Relaxed crystal structures

Li2(OH)I (Pnma), relaxed in r2SCAN+rVV10:
{"group": "Pnma", "cell": {"a": 10.137, "b": 5.513, "c": 6.652}, "sites": [["Li", "8d", 0.1112, 0.0004, 0.0602], ["O", "4c", 0.4798, 0.25, 0.4162], ["H", "4c", 0.4497, 0.25, 0.278], ["I", "4c", 0.33, 0.25, 0.9154]]}

LiCl·H2O (Cmcm), relaxed in r2SCAN+rVV10:
{"group": "Cmcm", "cell": {"a": 7.538, "b": 7.6, "c": 7.55}, "sites": [["Li", "4a", 0, 0, 0], ["Li", "4c", 0, 0.3177, 0.25], ["O", "8f", 0, 0.266, 0.9927], ["Cl", "8g", 0.2379, 0.0237, 0.25], ["H", "16h", 0.1012, 0.3161, 0.9289]]}

Li2(OH)Cl (Cmcm), relaxed in r2SCAN+rVV10:
{"group": "Cmcm", "cell": {"a": 7.931, "b": 7.744, "c": 7.414}, "sites": [["Li", "4a", 0, 0, 0], ["Li", "4c", 0, 0.3355, 0.25], ["Li", "8d", 0.25, 0.25, 0], ["O", "8f", 0, 0.2463, 0.0121], ["Cl", "8g", 0.2474, 0.0098, 0.25], ["H", "8f", 0, 0.3251, 0.9115]]}

Li2(OH)Cl (Pmma), relaxed in r2SCAN+rVV10:
{"group": "Pmma", "cell": {"a": 8.001, "b": 3.792, "c": 3.668}, "sites": [["Li", "2a", 0, 0, 0], ["Li", "2f", 0.25, 0.5, 0.104], ["O", "2e", 0.25, 0, 0.9833], ["H", "2e", 0.25, 0, 0.7199], ["Cl", "2d", 0, 0.5, 0.5]]}

Li4H2B4O9 (C2), relaxed in r2SCAN+rVV10:
{"group": "C2", "cell": {"a": 7.921, "b": 4.049, "c": 8.529, "beta": 96.73}, "sites": [["Li", "4c", 0.1325, 0.4996, 0.3879], ["Li", "4c", 0.1614, 0.5, 0.0616], ["B", "4c", 0.9934, 0, 0.1543], ["B", "4c", 0.323, 0.0031, 0.2518], ["O", "2a", 0, 0.1634, 0], ["O", "4c", 0.1571, 0.8408, 0.2153], ["O", "4c", 0.3587, 0.2423, 0.1299], ["O", "4c", 0.4554, 0.7452, 0.2742], ["O", "4c", 0.3298, 0.1933, 0.4047], ["H", "4c", 0.3926, 0.3982, 0.3901]]}
